Relaxed point defects in C3B9N8 (P-4m2)

Each is one defect in a periodic cell, named by the atoms that it adds and removes. Nearby atoms may have rearranged, and its site needn't be the most stable one. Unless it was free, the lattice is the bulk crystal's, which may come from another functional.

Cu in place of one B atom (B89C30CuN80), relaxed in r2SCAN:
200
Lattice="-7.6279 2.5426 0 -5.0852 10.1705 0 -12.7131 17.7984 -18.351" pbc="T T T"
C -20.544 21.616 -17.582
C -17.595 21.609 -17.582
C -17.798 19.055 -17.475
C -15.277 19.069 -17.488
C -15.235 21.613 -17.488
C -20.342 24.17 -17.475
C -17.789 24.161 -17.478
C -22.884 26.693 -17.476
C -20.341 26.703 -17.476
C -17.807 26.692 -17.478
Cu -19.07 21.612 -16.466
B -19.073 19.005 -16.374
B -16.534 19.062 -16.408
B -13.982 19.08 -16.404
B -16.53 21.602 -16.404
B -16.53 24.13 -16.396
B -21.606 24.163 -16.408
B -19.066 24.22 -16.374
B -21.612 26.698 -16.404
B -19.067 26.723 -16.396
N -16.528 17.794 -15.509
N -13.984 17.81 -15.51
N -16.528 20.328 -15.513
N -13.984 20.354 -15.513
N -16.528 22.872 -15.51
N -21.611 25.43 -15.509
N -16.529 25.37 -15.504
N -19.068 25.482 -15.504
N -19.07 20.139 -15.413
N -19.069 23.086 -15.412
B -12.713 15.256 -14.577
B -17.794 17.78 -14.587
B -15.255 17.804 -14.596
B -12.71 17.771 -14.582
B -17.8 20.302 -14.585
B -15.256 20.341 -14.602
B -20.339 22.922 -14.585
B -17.802 22.911 -14.582
B -15.256 22.878 -14.596
B -20.345 25.445 -14.587
N -10.168 13.976 -13.686
N -15.258 16.536 -13.686
N -12.723 16.514 -13.663
N -17.785 19.045 -13.669
N -15.253 19.071 -13.694
N -12.704 19.074 -13.7
N -17.807 21.608 -13.7
N -15.259 21.611 -13.694
N -20.355 24.18 -13.669
N -17.788 24.168 -13.663
B -11.437 13.987 -12.773
B -16.527 16.527 -12.779
B -13.989 16.524 -12.773
B -11.439 16.52 -12.773
B -16.52 19.062 -12.778
B -13.979 19.072 -12.792
B -19.07 21.612 -12.792
B -16.532 21.61 -12.792
B -13.991 21.62 -12.778
B -19.073 24.162 -12.773
N -11.443 12.711 -11.88
N -8.904 12.716 -11.874
N -13.989 15.257 -11.869
N -11.437 15.255 -11.869
N -16.522 17.795 -11.874
N -13.983 17.801 -11.88
N -11.44 17.798 -11.881
N -16.527 20.34 -11.883
N -13.985 20.342 -11.883
N -19.071 22.884 -11.881
B -12.714 12.712 -10.978
B -10.173 12.713 -10.975
B -15.259 15.256 -10.971
B -12.713 15.256 -10.971
B -10.168 15.256 -10.971
B -15.253 17.798 -10.975
B -12.712 17.799 -10.978
B -17.798 20.341 -10.979
B -15.256 20.341 -10.979
B -12.714 20.341 -10.979
N -10.171 11.441 -10.074
N -15.257 13.983 -10.072
N -12.714 13.983 -10.072
N -10.171 13.984 -10.07
N -15.255 16.527 -10.07
N -12.712 16.528 -10.072
N -17.797 19.071 -10.072
N -15.255 19.07 -10.074
N -12.713 19.07 -10.074
N -17.798 21.612 -10.074
B -6.357 8.899 -9.172
B -11.442 11.442 -9.172
B -8.9 11.441 -9.171
B -13.985 13.984 -9.171
B -11.442 13.984 -9.17
B -8.899 13.984 -9.169
B -13.984 16.527 -9.17
B -11.441 16.528 -9.171
B -16.526 19.071 -9.171
B -13.984 19.07 -9.172
N -11.442 10.171 -8.268
N -8.899 10.17 -8.268
N -13.985 12.713 -8.268
N -11.442 12.713 -8.268
N -8.899 12.713 -8.267
N -13.984 15.255 -8.268
N -11.442 15.256 -8.268
N -16.527 17.799 -8.267
N -13.984 17.799 -8.268
N -11.442 17.799 -8.268
B -12.713 10.171 -7.366
B -10.171 10.171 -7.366
B -7.628 10.17 -7.366
B -12.713 12.713 -7.366
B -10.171 12.713 -7.366
B -15.256 15.255 -7.366
B -12.713 15.256 -7.366
B -10.171 15.256 -7.366
B -15.256 17.798 -7.366
B -12.713 17.798 -7.366
N -10.171 8.899 -6.463
N -7.628 8.899 -6.463
N -12.713 11.442 -6.463
N -10.171 11.442 -6.463
N -7.628 11.442 -6.463
N -12.713 13.984 -6.462
N -10.171 13.984 -6.462
N -15.256 16.527 -6.463
N -12.713 16.527 -6.463
N -10.171 16.527 -6.463
B -6.357 6.356 -5.561
B -11.442 8.899 -5.562
B -8.899 8.899 -5.562
B -6.356 8.899 -5.562
B -11.442 11.443 -5.561
B -8.899 11.442 -5.561
B -13.984 13.984 -5.561
B -11.442 13.984 -5.559
B -8.9 13.984 -5.561
B -13.985 16.526 -5.561
N -3.814 5.086 -4.658
N -8.899 7.628 -4.658
N -6.356 7.628 -4.658
N -11.442 10.171 -4.658
N -8.899 10.171 -4.658
N -6.356 10.17 -4.657
N -11.442 12.713 -4.655
N -8.899 12.714 -4.657
N -13.984 15.255 -4.657
N -11.442 15.256 -4.655
B -5.085 5.085 -3.754
B -10.171 7.63 -3.759
B -7.627 7.626 -3.759
B -5.085 7.628 -3.757
B -10.171 10.172 -3.759
B -7.627 10.169 -3.759
B -12.714 12.714 -3.754
B -10.17 12.715 -3.754
B -7.628 12.713 -3.757
B -12.714 15.254 -3.754
N -5.084 3.814 -2.844
N -2.54 3.816 -2.849
N -7.627 6.358 -2.846
N -5.085 6.358 -2.845
N -10.17 8.901 -2.849
N -7.629 8.898 -2.849
N -5.086 8.898 -2.845
N -10.172 11.44 -2.846
N -7.63 11.44 -2.849
N -12.714 13.984 -2.844
B -6.357 3.814 -1.953
B -3.809 3.816 -1.955
B -8.897 6.375 -1.962
B -6.355 6.355 -1.953
B -3.813 6.375 -1.96
B -8.899 8.899 -1.963
B -6.357 8.881 -1.96
B -11.443 11.443 -1.953
B -8.901 11.423 -1.962
B -6.362 11.44 -1.955
C -3.799 2.532 -0.911
C -8.915 5.096 -0.911
C -6.355 5.08 -0.895
C -3.79 5.095 -0.91
C -8.894 7.636 -0.892
C -6.357 7.627 -0.893
C -11.441 10.172 -0.893
C -8.905 10.163 -0.892
C -6.38 10.161 -0.91
C -11.444 12.719 -0.895
C -5.079 2.52 -0.025
C -2.543 2.543 -0.024
C -7.634 5.108 -0.025
C -5.072 5.103 -0.026
C -10.163 7.634 -0.016
C -7.623 7.635 -0.009
C -5.085 7.628 -0.008
C -10.175 10.163 -0.009
C -7.636 10.165 -0.016
C -5.098 10.153 -0.026

Cu in place of one C atom (B90C29CuN80), relaxed in r2SCAN:
200
Lattice="-7.6279 2.5426 0 -5.0852 10.1705 0 -12.7131 17.7984 -18.351" pbc="T T T"
C -17.783 19.061 -17.45
C -15.198 19.08 -17.473
Cu -20.341 21.612 -17.528
C -17.855 21.602 -17.473
C -15.271 21.621 -17.45
C -17.785 24.138 -17.476
C -20.334 24.186 -17.47
C -22.884 26.698 -17.481
C -20.355 26.714 -17.476
C -17.805 26.667 -17.47
B -19.055 19.056 -16.438
B -16.527 19.069 -16.401
B -16.527 21.613 -16.401
B -21.627 24.168 -16.438
B -19.05 24.163 -16.43
B -16.519 24.154 -16.399
B -21.62 26.699 -16.399
B -19.089 26.69 -16.43
B -14.211 19.073 -16.261
B -18.843 21.61 -16.261
N -16.532 17.795 -15.499
N -14.003 17.792 -15.492
N -19.056 20.333 -15.491
N -16.527 20.341 -15.491
N -13.998 20.349 -15.491
N -19.051 22.89 -15.492
N -16.522 22.887 -15.499
N -21.612 25.427 -15.512
N -19.07 25.426 -15.519
N -16.528 25.426 -15.512
B -12.713 15.261 -14.607
B -17.803 17.796 -14.597
B -15.279 17.783 -14.572
B -12.714 17.802 -14.592
B -17.78 20.328 -14.571
B -15.274 20.354 -14.571
B -20.34 22.88 -14.592
B -17.775 22.899 -14.572
B -15.251 22.886 -14.597
B -20.341 25.421 -14.607
N -10.17 13.984 -13.69
N -15.26 16.519 -13.687
N -12.714 16.529 -13.697
N -17.797 19.064 -13.682
N -15.262 19.068 -13.682
N -12.713 19.07 -13.692
N -17.792 21.614 -13.682
N -15.257 21.618 -13.682
N -20.34 24.153 -13.697
N -17.794 24.163 -13.687
B -11.439 13.989 -12.782
B -16.53 16.523 -12.782
B -13.985 16.525 -12.786
B -11.443 16.527 -12.784
B -16.528 19.066 -12.775
B -13.986 19.069 -12.782
B -19.068 21.613 -12.783
B -16.526 21.616 -12.775
B -13.983 21.612 -12.784
B -19.069 24.157 -12.787
N -11.442 12.716 -11.879
N -8.899 12.711 -11.881
N -13.984 15.256 -11.884
N -11.442 15.257 -11.881
N -16.527 17.796 -11.879
N -13.984 17.797 -11.883
N -11.443 17.799 -11.883
N -16.527 20.341 -11.878
N -13.984 20.341 -11.883
N -19.07 22.885 -11.883
B -12.714 12.715 -10.976
B -10.17 12.713 -10.975
B -15.255 15.256 -10.977
B -12.713 15.256 -10.977
B -10.171 15.256 -10.975
B -15.255 17.797 -10.976
B -12.713 17.798 -10.978
B -17.799 20.341 -10.975
B -15.255 20.341 -10.975
B -12.713 20.341 -10.978
N -10.17 11.442 -10.075
N -15.256 13.984 -10.076
N -12.714 13.985 -10.075
N -10.17 13.984 -10.075
N -15.255 16.526 -10.075
N -12.713 16.527 -10.076
N -17.799 19.07 -10.075
N -15.255 19.069 -10.075
N -12.713 19.07 -10.076
N -17.799 21.613 -10.075
B -6.357 8.899 -9.171
B -11.442 11.442 -9.17
B -8.899 11.442 -9.171
B -13.985 13.985 -9.171
B -11.442 13.984 -9.17
B -8.899 13.984 -9.17
B -13.984 16.527 -9.171
B -11.442 16.527 -9.17
B -16.527 19.07 -9.17
B -13.984 19.07 -9.171
N -11.442 10.171 -8.27
N -8.899 10.171 -8.27
N -13.985 12.713 -8.27
N -11.442 12.713 -8.269
N -8.899 12.713 -8.269
N -13.985 15.256 -8.269
N -11.442 15.255 -8.27
N -16.527 17.798 -8.27
N -13.984 17.798 -8.27
N -11.442 17.798 -8.27
B -12.713 10.171 -7.365
B -10.17 10.171 -7.365
B -7.628 10.171 -7.365
B -12.713 12.713 -7.365
B -10.17 12.713 -7.364
B -15.256 15.256 -7.364
B -12.713 15.255 -7.364
B -10.171 15.255 -7.365
B -15.256 17.798 -7.365
B -12.713 17.798 -7.365
N -10.17 8.899 -6.465
N -7.627 8.9 -6.464
N -12.713 11.442 -6.464
N -10.17 11.442 -6.464
N -7.628 11.442 -6.463
N -12.713 13.984 -6.463
N -10.171 13.984 -6.463
N -15.256 16.527 -6.463
N -12.714 16.526 -6.464
N -10.171 16.526 -6.464
B -6.358 6.355 -5.559
B -11.442 8.898 -5.561
B -8.899 8.9 -5.561
B -6.356 8.901 -5.559
B -11.441 11.442 -5.559
B -8.899 11.442 -5.558
B -13.984 13.985 -5.557
B -11.443 13.984 -5.557
B -8.9 13.984 -5.558
B -13.985 16.527 -5.559
N -3.816 5.084 -4.657
N -8.901 7.63 -4.661
N -6.357 7.628 -4.661
N -11.44 10.168 -4.661
N -8.897 10.171 -4.657
N -6.355 10.171 -4.656
N -11.441 12.712 -4.656
N -8.899 12.713 -4.654
N -13.985 15.257 -4.656
N -11.443 15.255 -4.656
B -5.089 5.081 -3.75
B -10.173 7.633 -3.758
B -7.63 7.632 -3.761
B -5.083 7.624 -3.761
B -10.168 10.166 -3.758
B -7.624 10.175 -3.75
B -10.173 12.712 -3.751
B -7.626 12.714 -3.751
B -12.712 12.714 -3.747
B -12.715 15.255 -3.747
N -7.632 6.37 -2.854
N -5.081 8.886 -2.854
N -5.09 3.807 -2.838
N -2.548 3.819 -2.848
N -5.085 6.349 -2.85
N -10.17 8.899 -2.848
N -7.628 8.906 -2.85
N -10.165 11.437 -2.848
N -7.623 11.448 -2.838
N -12.713 13.984 -2.847
B -3.819 3.808 -1.958
B -3.812 6.338 -1.95
B -8.907 6.415 -1.968
B -6.36 6.397 -1.969
B -8.901 8.918 -1.95
B -6.354 8.858 -1.97
B -11.434 11.383 -1.968
B -8.894 11.447 -1.958
B -6.366 3.806 -1.936
B -6.347 11.449 -1.936
C -3.814 2.543 -0.864
C -8.896 5.121 -0.906
C -6.369 5.09 -0.904
C -3.82 5.063 -0.882
C -6.357 7.628 -0.916
C -8.906 7.655 -0.901
C -11.435 10.143 -0.901
C -8.893 10.193 -0.882
C -6.344 10.165 -0.904
C -11.445 12.677 -0.906
C -7.627 5.364 -0.192
C -5.086 9.891 -0.192
C -5.09 2.517 0
C -2.538 2.569 0
C -5.093 5.083 -0.005
C -2.549 5.089 -0.003
C -5.082 7.574 -0.026
C -7.631 7.682 -0.026
C -10.164 10.167 -0.003
C -7.62 10.173 -0.005

Cu in place of one N atom (B90C30CuN79), relaxed in r2SCAN:
200
Lattice="-7.6279 2.5426 0 -5.0852 10.1705 0 -12.7131 17.7984 -18.351" pbc="T T T"
C -20.311 20.349 -18.33
C -17.786 20.35 -18.343
C -17.811 22.875 -18.343
C -15.285 22.875 -18.33
C -17.782 25.417 -18.323
C -22.9 27.978 -18.323
C -17.788 19.078 -17.458
C -15.249 19.07 -17.48
C -20.342 21.618 -17.467
C -17.798 21.612 -17.457
C -15.255 21.607 -17.467
C -17.809 24.147 -17.458
C -20.348 24.155 -17.48
C -22.891 26.697 -17.455
C -20.341 26.698 -17.482
C -17.791 26.698 -17.455
B -19.07 19.072 -16.398
B -16.522 19.071 -16.404
B -13.986 19.071 -16.403
B -19.069 21.613 -16.398
B -16.528 21.611 -16.398
B -21.611 24.153 -16.403
B -19.075 24.154 -16.404
B -16.527 24.153 -16.398
B -21.608 26.696 -16.407
B -19.074 26.699 -16.407
N -16.524 17.798 -15.512
N -13.986 17.799 -15.512
N -19.069 20.342 -15.506
N -16.524 20.34 -15.508
N -13.984 20.341 -15.511
N -19.073 22.884 -15.508
N -16.527 22.882 -15.506
N -21.611 25.426 -15.512
N -19.073 25.427 -15.512
N -16.527 25.426 -15.508
B -12.714 15.256 -14.604
B -17.797 17.798 -14.604
B -15.256 17.798 -14.603
B -12.714 17.798 -14.602
B -17.798 20.341 -14.602
B -15.255 20.341 -14.602
B -20.342 22.884 -14.602
B -17.799 22.884 -14.602
B -15.255 22.884 -14.602
B -20.341 25.426 -14.603
N -10.169 13.984 -13.698
N -15.256 16.527 -13.698
N -12.714 16.527 -13.698
N -17.798 19.069 -13.698
N -15.255 19.069 -13.697
N -12.714 19.069 -13.697
N -17.798 21.612 -13.697
N -15.255 21.612 -13.697
N -20.341 24.155 -13.697
N -17.799 24.155 -13.698
B -11.442 13.985 -12.797
B -16.527 16.527 -12.797
B -13.985 16.527 -12.797
B -11.442 16.527 -12.797
B -16.527 19.07 -12.797
B -13.985 19.069 -12.796
B -19.07 21.612 -12.797
B -16.527 21.613 -12.797
B -13.984 21.612 -12.796
B -19.07 24.155 -12.797
N -11.442 12.713 -11.891
N -8.899 12.713 -11.891
N -13.985 15.256 -11.891
N -11.442 15.256 -11.891
N -16.527 17.798 -11.891
N -13.984 17.798 -11.891
N -11.442 17.798 -11.891
N -16.527 20.341 -11.891
N -13.984 20.341 -11.891
N -19.07 22.883 -11.891
B -12.713 12.713 -10.991
B -10.171 12.713 -10.991
B -15.256 15.256 -10.991
B -12.713 15.256 -10.991
B -10.17 15.256 -10.991
B -15.256 17.798 -10.991
B -12.713 17.798 -10.991
B -17.798 20.341 -10.991
B -15.256 20.341 -10.991
B -12.713 20.341 -10.991
N -10.171 11.442 -10.085
N -15.256 13.984 -10.085
N -12.713 13.984 -10.085
N -10.171 13.985 -10.085
N -15.256 16.527 -10.085
N -12.713 16.527 -10.085
N -17.798 19.07 -10.085
N -15.256 19.07 -10.084
N -12.713 19.07 -10.084
N -17.799 21.612 -10.085
B -11.442 11.442 -9.184
B -8.9 11.441 -9.185
B -13.985 13.984 -9.185
B -11.442 13.985 -9.186
B -16.527 16.527 -9.186
B -13.984 16.527 -9.185
B -11.441 16.527 -9.185
B -16.527 19.07 -9.184
B -13.984 19.07 -9.184
B -19.07 21.612 -9.184
N -11.442 10.171 -8.278
N -8.9 10.17 -8.277
N -13.985 12.713 -8.278
N -11.443 12.714 -8.279
N -8.901 12.713 -8.28
N -13.984 15.256 -8.28
N -11.44 15.256 -8.28
N -16.526 17.798 -8.279
N -13.984 17.799 -8.278
N -11.441 17.798 -8.277
B -12.712 10.17 -7.376
B -10.172 10.171 -7.376
B -7.629 10.171 -7.378
B -12.713 12.713 -7.378
B -10.173 12.715 -7.379
B -15.258 15.256 -7.382
B -12.711 15.256 -7.382
B -10.168 15.254 -7.379
B -15.256 17.799 -7.378
B -12.712 17.798 -7.378
N -10.17 8.9 -6.469
N -7.628 8.899 -6.468
N -12.714 11.441 -6.469
N -10.176 11.445 -6.473
N -7.629 11.444 -6.474
N -12.71 13.986 -6.476
N -10.17 13.984 -6.472
N -15.259 16.525 -6.476
N -12.712 16.525 -6.474
N -10.165 16.524 -6.473
B -6.347 6.34 -5.58
B -11.439 8.898 -5.563
B -8.899 8.9 -5.571
B -6.356 8.898 -5.571
B -11.445 11.443 -5.563
B -8.909 11.458 -5.58
B -13.977 13.996 -5.582
B -11.44 13.982 -5.568
B -8.901 13.987 -5.568
B -13.992 16.515 -5.582
N -3.814 5.087 -4.659
N -8.908 7.621 -4.671
N -6.348 7.617 -4.67
N -11.442 10.17 -4.653
N -8.907 10.181 -4.67
N -6.347 10.178 -4.671
N -11.442 12.712 -4.659
N -8.9 12.72 -4.665
N -11.441 15.249 -4.665
N -13.984 15.256 -4.667
B -7.629 7.499 -3.855
B -7.626 10.299 -3.855
B -5.09 5.079 -3.753
B -10.166 12.719 -3.753
B -7.627 12.735 -3.753
B -12.714 15.234 -3.753
B -10.18 7.618 -3.744
B -5.081 7.612 -3.744
B -10.175 10.186 -3.744
B -12.703 12.723 -3.744
N -5.085 3.814 -2.845
N -2.548 3.823 -2.843
N -7.634 6.332 -2.85
N -5.105 6.349 -2.842
N -10.217 8.905 -2.834
N -5.039 8.894 -2.834
N -10.151 11.45 -2.842
N -7.622 11.466 -2.85
N -12.707 13.975 -2.843
Cu -7.628 8.899 -2.547
B -6.353 3.807 -1.944
B -3.818 3.821 -1.944
B -8.911 6.344 -1.917
B -6.367 6.324 -1.926
B -3.878 6.352 -1.925
B -11.378 11.447 -1.925
B -8.889 11.474 -1.926
B -6.345 11.455 -1.917
B -9.273 8.91 -1.684
B -5.982 8.889 -1.684
C -3.808 2.566 -0.885
C -8.899 5.085 -0.908
C -6.363 5.062 -0.885
C -3.836 5.084 -0.872
C -8.916 7.61 -0.902
C -6.352 7.59 -0.897
C -11.442 10.17 -0.868
C -8.904 10.209 -0.897
C -6.34 10.188 -0.902
C -11.419 12.715 -0.872
C -2.537 2.548 -0.006
C -7.633 5.08 -0.006
C -7.633 7.626 -0.003
C -7.623 10.173 -0.003
